Relaxed surfaces of Mn4BeB3 (Imm2)

Miller indices refer to the conventional cell with roughly a = 3.0 Å, b = 3.0 Å, c = 15.7 Å. A slab's termination, or an adsorbate's site, needn't be the most stable one. Unless it was free, the lattice is the bulk crystal's, which may come from another functional.

A (112) slab (18 B, 6 Be and 24 Mn atoms, net moment 59.1 μB), relaxed in r2SCAN with the first 16 atoms held:
48
Lattice="4.2363 0 0 -0.0452 8.1089 0 0 0 25.2461" pbc="T T F"
B 3.245 3.466 11.228
Be 0.045 7.527 11.23
Mn 2.208 0.006 11.389
Mn 1.127 4.021 11.378
Mn 0.09 1.638 11.831
Mn 3.245 5.587 11.802
B 1.127 6.13 11.949
B 2.208 2.166 11.974
B 1.172 2.913 13.273
Be 2.208 6.974 13.274
Mn 3.29 3.468 13.423
Mn 0.09 7.562 13.433
Mn 1.172 5.034 13.846
Mn 2.254 1.085 13.875
B 0.136 1.613 14.018
B 3.29 5.577 13.993
Be 4.169 0.405 6.963
B 3.175 4.546 7.233
Mn 2.065 1.118 7.25
Mn 1.024 5.092 7.273
Mn 4.205 2.721 7.761
Mn 3.146 6.636 7.751
B 1.016 7.23 7.806
B 2.115 3.306 7.851
B 1.091 4.011 9.209
Be 2.104 8.07 9.162
Mn 0.041 0.542 9.296
Mn 3.206 4.569 9.375
Mn 2.165 2.184 9.77
Mn 1.074 6.14 9.757
B 0.046 2.711 9.943
B 3.19 6.681 9.916
B 3.328 2.368 15.294
Be 0.143 6.423 15.328
Mn 1.208 2.911 15.463
Mn 2.262 6.987 15.527
Mn 0.175 0.545 15.883
Mn 3.33 4.491 15.875
B 2.279 1.076 16.037
B 1.233 5.034 16.065
B 1.246 1.817 17.405
Mn 3.379 2.372 17.412
Be 2.313 5.817 17.499
Mn 0.163 6.459 17.586
Mn 2.329 0.044 18.004
B 0.174 0.576 18.009
Mn 1.253 3.911 17.957
B 3.44 4.381 18.021

A (110) slab (15 B, 5 Be and 20 Mn atoms, net moment 49.9 μB), relaxed in r2SCAN with the first 16 atoms held:
40
Lattice="4.2363 0 0 -2.1181 7.8275 0 0 0 23.8095" pbc="T T F"
Be 2.163 0.543 10.316
Mn 0.045 1.152 10.316
Mn 2.163 2.843 10.316
B 0.045 3.39 10.316
B -0.991 4.45 11.375
Mn 1.127 5.025 11.375
Mn -0.991 6.647 11.375
B 1.127 7.21 11.375
Be 0.09 0.543 12.434
Mn 2.208 1.152 12.434
Mn 0.09 2.843 12.434
B 2.208 3.39 12.434
B 1.172 4.45 13.493
Mn -0.946 5.025 13.493
Mn 1.172 6.647 13.493
B -0.946 7.21 13.493
Mn 1.043 5.003 7.144
B -1.055 4.435 7.237
Mn -1.076 6.602 7.163
B 0.976 7.14 7.179
Be -0.01 0.529 8.086
Mn 2.132 1.112 8.119
Mn -0.012 2.858 8.242
B 2.13 3.403 8.164
B 1.105 4.454 9.286
Mn -1.019 5.033 9.305
Mn 1.086 6.646 9.279
B -1.056 7.228 9.255
Mn 2.244 2.852 14.516
B 0.116 3.41 14.535
Be 2.263 0.527 14.577
Mn 0.132 1.141 14.604
Mn 1.222 5.012 15.531
Mn -0.899 6.641 15.579
B -0.906 4.494 15.658
B 1.22 7.168 15.675
B 2.261 3.448 16.568
Mn 2.331 1.237 16.692
Mn 0.174 2.904 16.702
Be 0.224 0.404 16.809

A (001) slab (6 B, 2 Be and 8 Mn atoms, net moment 20.5 μB), relaxed in r2SCAN with the first 7 atoms held:
16
Lattice="2.9634 0 0 0 3.0273 0 0 0 28.2446" pbc="T T F"
B 1.482 0 11.507
Be 1.482 1.514 12.668
Mn 0 0 13.277
Mn 1.482 1.514 14.967
B 0 0 15.515
B 1.482 0 16.575
Mn 0 1.514 17.15
Mn 0 0 7.07
B 1.482 1.514 7.719
B 0 1.514 8.742
Mn 1.482 0 9.32
Mn 0 1.514 10.943
Mn 1.482 0 18.775
B 0 1.514 19.325
Be 0 0 20.49
Mn 1.482 1.514 21.178

A (114) slab (18 B, 6 Be and 24 Mn atoms, net moment 59.8 μB), relaxed in r2SCAN with the first 18 atoms held:
48
Lattice="4.2363 0 0 2.0278 8.8999 0 0 0 24.9059" pbc="T T F"
B 3.2 5.837 10.316
B 3.245 2.402 10.865
Mn 4.327 0.485 11.031
Mn 1.127 2.908 11.138
B 2.208 0.966 11.292
Be 4.281 6.354 11.799
Mn 3.245 4.334 11.91
Mn 2.163 6.89 12.089
B 1.127 4.83 12.178
B 1.172 1.395 12.727
Mn 4.281 8.377 12.894
Mn 3.29 1.9 13.001
B 2.163 8.858 13.154
Be 2.208 5.347 13.662
Mn 1.172 3.326 13.773
B 3.29 3.822 14.041
Mn 4.327 5.882 13.952
B 3.335 0.387 14.59
B 3.187 4.368 7.217
Mn 4.219 2.422 7.313
Mn 5.264 4.9 7.393
B 2.13 3.087 7.612
Be 4.193 8.426 7.835
Mn 3.17 6.317 8.199
B 5.275 6.9 8.379
Mn 2.082 8.884 8.445
B 1.092 3.414 9.042
Mn 2.179 1.521 9.079
Mn 3.22 3.919 9.33
B 4.293 1.972 9.445
Be 2.09 7.329 9.947
Mn 5.306 5.35 10.048
Mn 4.217 7.926 10.132
Mn 2.203 7.379 14.71
Mn 1.213 0.873 14.85
B 4.31 7.858 15
Mn 3.341 2.308 15.601
Be 4.383 4.332 15.56
B 1.247 2.797 15.909
Mn 2.267 4.87 15.906
B 3.284 8.238 16.497
Mn 5.422 8.784 16.639
Mn 4.367 6.385 16.659
B 2.213 6.872 16.769
Mn 1.269 1.259 17.499
Be 2.335 3.213 17.464
B 3.442 1.689 17.694
Mn 4.435 3.72 17.73

A (110) slab (30 B, 10 Be and 40 Mn atoms, net moment 99.9 μB), relaxed in r2SCAN:
80
Lattice="4.2363 0 0 0 15.655 0 0 0 24.8683" pbc="T T F"
Be 4.193 0.417 7.019
Mn 2.088 1.228 7.148
Mn 0.003 2.882 7.133
B 2.159 3.438 7.272
B 1.083 4.448 8.185
Mn 1.079 6.592 8.165
B 3.131 7.059 8.213
Mn 1.08 12.866 8.188
B 1.077 15.061 8.174
Mn 3.198 4.977 8.316
B 3.225 12.328 8.289
Mn 3.202 14.476 8.271
Be 0.019 8.329 9.073
Mn 2.167 8.943 9.117
Mn 0.046 1.141 9.249
B 2.17 11.271 9.191
Be 2.157 0.554 9.276
Mn 2.175 2.842 9.339
B 0.064 3.383 9.316
Mn 0.024 10.704 9.266
Mn 1.131 5.008 10.334
Mn 3.242 6.634 10.322
B 1.1 7.215 10.262
B 1.143 12.304 10.331
Mn 1.122 14.5 10.34
B 3.253 4.436 10.363
Mn 3.254 12.889 10.359
B 3.242 15.063 10.359
Be 2.193 8.377 11.319
Mn 0.074 8.967 11.277
Mn 2.207 10.668 11.316
Be 0.092 0.567 11.417
Mn 2.205 1.158 11.412
Mn 0.101 2.833 11.42
B 2.213 3.379 11.417
B 0.092 11.226 11.369
B 1.173 4.447 12.443
Mn 3.286 5.033 12.434
Mn 1.16 6.664 12.402
B 3.278 7.231 12.406
B 3.289 12.275 12.425
Mn 1.176 12.86 12.435
Mn 3.302 14.491 12.466
B 1.184 15.059 12.462
Mn 0.125 10.661 13.449
Be 2.269 0.549 13.55
B 0.134 3.398 13.499
Be 0.134 8.394 13.451
Mn 2.257 8.986 13.456
B 2.249 11.207 13.452
Mn 0.151 1.14 13.591
Mn 2.255 2.84 13.552
B 3.319 4.476 14.537
Mn 1.208 5.062 14.509
Mn 3.34 6.672 14.528
B 1.22 7.235 14.51
B 1.209 12.264 14.505
Mn 3.331 12.835 14.535
Mn 1.22 14.461 14.547
B 3.362 15.043 14.606
Mn 2.288 10.669 15.53
Mn 0.202 2.877 15.602
Be 2.305 8.382 15.592
Mn 0.18 8.969 15.62
B 0.162 11.211 15.552
B 2.292 3.443 15.677
Be 0.207 0.502 15.795
Mn 2.295 1.115 15.751
B 1.237 4.501 16.579
Mn 1.26 6.649 16.597
Mn 1.264 12.804 16.552
Mn 3.382 5.038 16.68
B 3.385 7.234 16.694
B 3.379 12.275 16.683
Mn 3.383 14.42 16.703
B 1.331 14.886 16.655
B 2.303 11.265 17.597
Mn 2.374 9.055 17.72
Mn 0.223 10.71 17.736
Be 0.269 8.244 17.849
